Relaxed structures: Pm-3n Cr3Si(100) on Fm-3m Au(100)

4 cells of Cr3Si(100) on 9 of Au(100), with [001] along [011]; the film is strained by −2.4% and −2.4% in the plane and +1.2% along its normal. The learned potential PET-MAD placed the film on the substrate, for up to three pairs of terminations. DFT then relaxed up to 6 Å on each side of the interface, with the rest of the substrate held and the rest of the film rigid, and the same atoms of each slab alone.

The interface (54 Au, 72 Cr and 24 Si atoms), relaxed in r2SCAN+rVV10:
150
Lattice="8.722 0 0 0 8.722 0 0 0 38.4" pbc="T T F"
Au 1.456 1.448 6.983
Au 4.364 1.448 6.983
Au 7.271 1.448 6.983
Au 1.456 4.355 6.983
Au 4.364 4.355 6.983
Au 7.271 4.355 6.983
Au 1.456 7.262 6.983
Au 4.364 7.262 6.983
Au 7.271 7.262 6.983
Au 0.001 2.9 9.02
Au 2.908 2.9 9.02
Au 5.816 2.9 9.02
Au 0.001 5.807 9.02
Au 2.908 5.807 9.02
Au 5.816 5.807 9.02
Au 0.001 8.715 9.02
Au 2.908 8.715 9.02
Au 5.816 8.715 9.02
Au 1.46 1.457 11.087
Au 4.368 1.457 11.087
Au 7.275 1.457 11.087
Au 1.46 4.364 11.087
Au 4.368 4.364 11.087
Au 7.275 4.364 11.087
Au 1.46 7.271 11.087
Au 4.368 7.271 11.087
Au 7.275 7.271 11.087
Au 8.685 2.897 13.031
Au 8.685 5.832 13.031
Au 2.939 2.932 13.121
Au 5.863 2.945 13.142
Au 2.939 5.798 13.121
Au 5.863 5.785 13.142
Au 2.954 0.004 13.184
Au 5.893 0.004 13.182
Au 0.102 0.004 13.375
Au 4.492 1.682 15.132
Au 4.492 7.047 15.132
Au 1.283 2.18 15.264
Au 1.283 6.549 15.264
Au 7.299 1.452 15.379
Au 8.317 4.364 15.403
Au 7.298 7.278 15.379
Au 5.635 4.364 15.644
Au 2.915 4.364 15.664
Au 2.467 0.003 16.074
Au 0.054 0.002 17.429
Au 4.743 0.003 17.496
Au 3.162 2.409 17.614
Au 5.96 2.459 17.624
Au 3.162 6.319 17.614
Au 5.961 6.269 17.624
Au 0.146 2.847 17.701
Au 0.146 5.88 17.701
Cr 2.31 0.003 18.952
Cr 2.062 4.364 19
Cr 7.051 4.364 19.039
Cr 6.783 0.003 19.05
Cr 0.209 1.078 20.035
Cr 4.576 1.066 20.044
Si 2.377 2.18 20.033
Cr 4.573 3.316 20.039
Cr 4.573 5.412 20.039
Si 2.377 6.547 20.033
Cr 0.21 7.649 20.035
Cr 4.576 7.661 20.044
Si 6.765 2.186 20.063
Si 6.765 6.541 20.063
Cr 0.209 3.293 20.252
Cr 0.209 5.434 20.252
Cr 2.394 0.003 21.159
Cr 6.753 0.002 21.198
Cr 2.397 4.364 21.172
Cr 6.743 4.364 21.194
Si 0.216 0.003 22.313
Si 4.569 0.003 22.328
Cr 3.483 2.182 22.308
Cr 5.655 2.182 22.316
Si 4.569 4.364 22.326
Cr 3.483 6.546 22.308
Cr 5.655 6.545 22.316
Cr 1.308 2.179 22.35
Cr 7.837 2.178 22.358
Si 0.212 4.364 22.421
Cr 1.308 6.548 22.35
Cr 7.837 6.549 22.358
Cr 2.393 0.003 23.474
Cr 6.751 0.003 23.491
Cr 2.413 4.364 23.485
Cr 6.729 4.364 23.493
Cr 0.21 1.087 24.606
Cr 4.571 1.087 24.606
Si 2.391 2.183 24.605
Si 6.752 2.183 24.605
Cr 0.211 3.278 24.605
Cr 4.572 3.278 24.605
Cr 0.21 5.449 24.606
Cr 4.571 5.449 24.606
Si 2.391 6.544 24.605
Si 6.752 6.544 24.605
Cr 0.211 7.639 24.605
Cr 4.572 7.639 24.605
Cr 2.391 0.003 25.735
Cr 6.752 0.003 25.735
Cr 2.391 4.364 25.735
Cr 6.752 4.364 25.735
Cr 1.297 2.183 26.85
Cr 3.484 2.183 26.85
Cr 5.658 2.183 26.85
Cr 7.846 2.183 26.85
Cr 1.297 6.544 26.85
Cr 3.484 6.545 26.85
Cr 5.658 6.544 26.85
Cr 7.846 6.545 26.85
Si 0.211 0.004 26.854
Si 4.572 0.004 26.854
Si 0.211 4.365 26.854
Si 4.572 4.365 26.854
Cr 2.391 0.002 28.005
Cr 6.752 0.002 28.005
Cr 2.391 4.363 28.005
Cr 6.752 4.363 28.005
Cr 0.21 1.061 29.108
Cr 4.571 1.061 29.108
Si 2.39 2.184 29.054
Si 6.751 2.184 29.054
Cr 0.21 3.306 29.107
Cr 4.571 3.306 29.107
Cr 0.21 5.422 29.108
Cr 4.571 5.422 29.108
Si 2.39 6.545 29.054
Si 6.751 6.545 29.054
Cr 0.21 7.668 29.107
Cr 4.571 7.668 29.107
Cr 2.39 0.004 30.391
Cr 6.751 0.004 30.391
Cr 2.39 4.365 30.391
Cr 6.751 4.365 30.391
Cr 1.262 2.183 31.183
Cr 3.52 2.181 31.18
Cr 5.623 2.183 31.183
Cr 7.881 2.181 31.18
Cr 1.262 6.543 31.183
Cr 3.52 6.542 31.18
Cr 5.623 6.543 31.183
Cr 7.881 6.542 31.18
Si 0.208 0.002 31.438
Si 4.569 0.002 31.438
Si 0.208 4.363 31.438
Si 4.569 4.363 31.438

The strained slab of Pm-3n Cr3Si(100) alone (72 Cr and 24 Si atoms), relaxed in r2SCAN+rVV10:
96
Lattice="8.722 0 0 0 8.722 0 0 0 25.6" pbc="T T F"
Cr 2.535 0.001 6.614
Cr 6.616 0.001 6.614
Cr 2.205 4.362 6.609
Cr 6.925 4.362 6.608
Si 2.395 2.182 7.501
Si 6.756 2.182 7.5
Si 2.395 6.543 7.501
Si 6.756 6.542 7.5
Cr 0.214 1.076 7.643
Cr 0.214 7.649 7.643
Cr 4.575 1.073 7.671
Cr 0.215 3.292 7.666
Cr 4.574 3.28 7.651
Cr 0.215 5.432 7.666
Cr 4.574 5.444 7.651
Cr 4.575 7.651 7.67
Cr 2.394 0.001 8.711
Cr 6.755 0.001 8.711
Cr 2.394 4.362 8.711
Cr 6.752 4.362 8.707
Si 0.213 0.001 9.872
Si 4.575 0.001 9.898
Cr 1.313 2.179 9.854
Cr 3.475 2.183 9.852
Cr 5.674 2.184 9.852
Cr 7.835 2.179 9.854
Si 0.212 4.362 9.896
Si 4.574 4.362 9.872
Cr 1.313 6.545 9.854
Cr 3.475 6.54 9.852
Cr 5.674 6.54 9.852
Cr 7.835 6.545 9.854
Cr 2.386 0.001 11.025
Cr 6.763 0.001 11.025
Cr 2.402 4.362 11.023
Cr 6.746 4.362 11.023
Cr 0.213 1.086 12.135
Cr 4.574 1.086 12.135
Si 2.394 2.181 12.134
Si 6.755 2.181 12.134
Cr 0.214 3.277 12.134
Cr 4.575 3.277 12.134
Cr 0.213 5.447 12.135
Cr 4.574 5.447 12.135
Si 2.394 6.542 12.134
Si 6.755 6.542 12.134
Cr 0.214 7.638 12.134
Cr 4.575 7.638 12.134
Cr 2.394 0.002 13.264
Cr 6.755 0.002 13.264
Cr 2.394 4.363 13.264
Cr 6.755 4.363 13.264
Si 0.214 0.002 14.383
Si 4.575 0.002 14.383
Cr 1.3 2.182 14.379
Cr 3.487 2.182 14.379
Cr 5.661 2.182 14.379
Cr 7.849 2.182 14.379
Si 0.214 4.363 14.383
Si 4.575 4.363 14.383
Cr 1.3 6.543 14.379
Cr 3.487 6.543 14.379
Cr 5.661 6.543 14.379
Cr 7.849 6.543 14.379
Cr 2.394 0.001 15.534
Cr 6.755 0.001 15.534
Cr 2.394 4.362 15.534
Cr 6.755 4.362 15.534
Cr 0.213 1.06 16.637
Cr 4.574 1.06 16.637
Si 2.393 2.182 16.583
Si 6.754 2.182 16.583
Cr 0.213 3.305 16.636
Cr 4.574 3.305 16.636
Cr 0.213 5.421 16.637
Cr 4.574 5.421 16.637
Si 2.393 6.543 16.583
Si 6.754 6.543 16.583
Cr 0.213 7.666 16.636
Cr 4.574 7.666 16.636
Cr 2.393 0.003 17.92
Cr 6.754 0.003 17.92
Cr 2.393 4.364 17.92
Cr 6.754 4.364 17.92
Cr 1.265 2.181 18.712
Cr 3.523 2.179 18.709
Cr 5.626 2.181 18.712
Cr 7.884 2.179 18.709
Cr 1.265 6.542 18.712
Cr 3.523 6.54 18.709
Cr 5.626 6.542 18.712
Cr 7.884 6.54 18.709
Si 0.211 0 18.967
Si 4.572 0 18.967
Si 0.211 4.361 18.967
Si 4.572 4.361 18.967

The interface (54 Au, 72 Cr and 24 Si atoms), relaxed in r2SCAN+rVV10:
150
Lattice="8.722 0 0 0 8.722 0 0 0 38.4" pbc="T T F"
Au 1.456 1.448 6.863
Au 4.364 1.448 6.863
Au 7.271 1.448 6.863
Au 1.456 4.355 6.863
Au 4.364 4.355 6.863
Au 7.271 4.355 6.863
Au 1.456 7.262 6.863
Au 4.364 7.262 6.863
Au 7.271 7.262 6.863
Au 0.001 2.9 8.9
Au 2.908 2.9 8.9
Au 5.816 2.9 8.9
Au 0.001 5.807 8.9
Au 2.908 5.807 8.9
Au 5.816 5.807 8.9
Au 0.001 8.715 8.9
Au 2.908 8.715 8.9
Au 5.816 8.715 8.9
Au 1.46 1.457 10.968
Au 4.368 1.457 10.968
Au 7.275 1.457 10.968
Au 1.46 4.364 10.968
Au 4.368 4.364 10.968
Au 7.275 4.364 10.968
Au 1.46 7.271 10.968
Au 4.368 7.271 10.968
Au 7.275 7.271 10.968
Au 0.034 0.023 13.016
Au 2.889 0.022 13.017
Au 5.822 0.016 13.01
Au 5.821 2.944 12.995
Au 0.029 2.952 13.023
Au 2.893 2.952 13.024
Au 0.031 5.868 13.015
Au 2.891 5.868 13.016
Au 5.822 5.868 13.001
Au 4.36 1.503 15.004
Au 7.285 1.502 15.002
Au 4.354 4.478 15.01
Au 7.29 4.477 15.006
Au 1.461 1.471 15.081
Au 1.461 4.543 15.118
Au 4.285 7.339 15.061
Au 7.363 7.339 15.059
Au 1.462 7.323 15.301
Au 5.827 0.07 17.024
Au 5.822 3.021 17.022
Au 2.961 3.052 16.987
Au 8.679 3.053 16.985
Au 5.83 5.953 17.001
Au 3.004 0.204 17.253
Au 8.648 0.206 17.256
Au 3.07 5.912 17.445
Au 8.59 5.912 17.448
Si 1.476 1.154 19.243
Si 5.835 1.172 19.247
Si 1.474 5.469 19.337
Cr 4.754 7.673 19.296
Cr 6.915 7.673 19.294
Cr 4.709 3.324 19.392
Cr 6.959 3.324 19.387
Si 5.835 5.475 19.357
Cr 0.416 3.319 19.473
Cr 2.536 3.319 19.479
Cr 0.472 7.666 19.46
Cr 2.479 7.665 19.462
Cr 3.656 1.14 20.305
Cr 8.015 1.14 20.302
Cr 3.656 5.499 20.324
Cr 8.015 5.499 20.322
Cr 5.836 0.052 21.522
Cr 1.474 0.072 21.601
Cr 1.474 2.213 21.61
Cr 5.836 2.234 21.555
Si 3.659 3.323 21.604
Si 8.013 3.323 21.6
Cr 1.474 4.424 21.628
Cr 5.836 4.408 21.583
Cr 1.474 6.578 21.619
Cr 5.836 6.602 21.551
Si 3.662 7.687 21.56
Si 8.009 7.688 21.558
Cr 3.659 1.139 22.624
Cr 8.012 1.139 22.623
Cr 3.657 5.514 22.638
Cr 8.014 5.513 22.637
Si 1.474 1.147 23.836
Si 5.836 1.146 23.806
Cr 0.382 3.326 23.843
Cr 2.567 3.326 23.843
Cr 4.748 3.327 23.841
Cr 6.924 3.327 23.84
Si 1.474 5.511 23.845
Si 5.836 5.512 23.817
Cr 0.378 7.692 23.832
Cr 2.571 7.692 23.832
Cr 4.744 7.692 23.826
Cr 6.928 7.691 23.825
Cr 3.655 1.147 24.962
Cr 8.016 1.147 24.962
Cr 3.655 5.508 24.962
Cr 8.016 5.508 24.962
Cr 1.475 0.064 26.09
Cr 5.836 0.064 26.09
Cr 1.474 2.234 26.091
Cr 5.835 2.234 26.091
Si 3.655 3.329 26.09
Si 8.015 3.329 26.09
Cr 1.475 4.425 26.09
Cr 5.836 4.425 26.09
Cr 1.474 6.595 26.091
Cr 5.835 6.595 26.091
Si 3.655 7.69 26.09
Si 8.015 7.69 26.09
Cr 3.656 1.148 27.176
Cr 8.017 1.148 27.176
Cr 3.656 5.509 27.176
Cr 8.017 5.509 27.176
Si 1.475 1.15 28.309
Si 5.836 1.15 28.309
Cr 0.373 3.329 28.348
Cr 2.576 3.329 28.349
Cr 4.734 3.329 28.348
Cr 6.937 3.329 28.349
Si 1.475 5.511 28.309
Si 5.836 5.511 28.309
Cr 0.373 7.69 28.348
Cr 2.576 7.69 28.349
Cr 4.734 7.69 28.348
Cr 6.937 7.69 28.349
Cr 3.656 1.147 29.502
Cr 8.017 1.147 29.502
Cr 3.656 5.508 29.502
Cr 8.017 5.508 29.502
Cr 1.475 0.138 30.567
Cr 5.836 0.138 30.567
Cr 1.475 2.158 30.57
Cr 5.836 2.158 30.57
Cr 1.475 4.499 30.567
Cr 5.836 4.499 30.567
Cr 1.475 6.519 30.57
Cr 5.836 6.519 30.57
Si 3.655 3.329 30.653
Si 8.016 3.329 30.653
Si 3.655 7.69 30.653
Si 8.016 7.69 30.653
Cr 3.651 1.145 31.546
Cr 8.012 1.145 31.546
Cr 3.651 5.506 31.546
Cr 8.012 5.506 31.546

The strained slab of Pm-3n Cr3Si(100) alone (72 Cr and 24 Si atoms), relaxed in r2SCAN+rVV10:
96
Lattice="8.722 0 0 0 8.722 0 0 0 25.6" pbc="T T F"
Si 1.475 1.228 6.589
Si 5.836 1.228 6.589
Si 1.475 5.589 6.589
Si 5.836 5.589 6.589
Cr 0.388 3.408 6.871
Cr 2.562 3.408 6.871
Cr 4.749 3.408 6.871
Cr 6.923 3.408 6.871
Cr 0.388 7.769 6.871
Cr 2.562 7.769 6.871
Cr 4.749 7.769 6.871
Cr 6.923 7.769 6.871
Cr 3.655 1.228 7.707
Cr 8.016 1.228 7.707
Cr 3.655 5.589 7.707
Cr 8.016 5.589 7.707
Cr 1.475 0.158 8.959
Cr 5.836 0.158 8.959
Cr 1.475 2.297 8.959
Cr 5.836 2.297 8.959
Si 3.655 3.408 9.016
Si 8.016 3.408 9.016
Cr 1.475 4.519 8.959
Cr 5.836 4.519 8.959
Cr 1.475 6.658 8.959
Cr 5.836 6.658 8.959
Si 3.655 7.769 9.016
Si 8.016 7.769 9.016
Cr 3.655 1.228 10.04
Cr 8.017 1.228 10.04
Cr 3.655 5.589 10.04
Cr 8.017 5.589 10.04
Si 1.475 1.228 11.215
Si 5.836 1.228 11.215
Cr 0.39 3.408 11.243
Cr 2.559 3.408 11.243
Cr 4.752 3.408 11.243
Cr 6.92 3.408 11.243
Si 1.475 5.589 11.215
Si 5.836 5.589 11.215
Cr 0.39 7.769 11.243
Cr 2.559 7.769 11.243
Cr 4.751 7.769 11.243
Cr 6.92 7.769 11.243
Cr 3.656 1.227 12.363
Cr 8.017 1.227 12.363
Cr 3.656 5.588 12.363
Cr 8.017 5.588 12.363
Cr 1.475 0.144 13.491
Cr 5.836 0.144 13.491
Cr 1.474 2.314 13.492
Cr 5.835 2.314 13.492
Si 3.655 3.409 13.491
Si 8.016 3.409 13.491
Cr 1.475 4.505 13.491
Cr 5.836 4.505 13.491
Cr 1.474 6.675 13.492
Cr 5.835 6.675 13.492
Si 3.655 7.77 13.491
Si 8.016 7.77 13.491
Cr 3.656 1.228 14.577
Cr 8.018 1.228 14.577
Cr 3.656 5.589 14.577
Cr 8.018 5.589 14.577
Si 1.475 1.23 15.71
Si 5.836 1.23 15.71
Cr 0.373 3.409 15.749
Cr 2.577 3.409 15.75
Cr 4.734 3.409 15.749
Cr 6.938 3.409 15.75
Si 1.475 5.591 15.71
Si 5.836 5.591 15.71
Cr 0.373 7.771 15.749
Cr 2.577 7.771 15.75
Cr 4.734 7.771 15.749
Cr 6.938 7.771 15.75
Cr 3.657 1.227 16.904
Cr 8.018 1.227 16.904
Cr 3.657 5.588 16.904
Cr 8.018 5.588 16.904
Cr 1.476 0.218 17.968
Cr 5.837 0.218 17.968
Cr 1.475 2.238 17.971
Cr 5.836 2.238 17.971
Cr 1.476 4.579 17.968
Cr 5.837 4.579 17.968
Cr 1.475 6.599 17.971
Cr 5.836 6.599 17.971
Si 3.655 3.409 18.054
Si 8.016 3.409 18.054
Si 3.655 7.77 18.054
Si 8.016 7.77 18.054
Cr 3.651 1.225 18.947
Cr 8.013 1.225 18.947
Cr 3.651 5.586 18.947
Cr 8.013 5.586 18.947
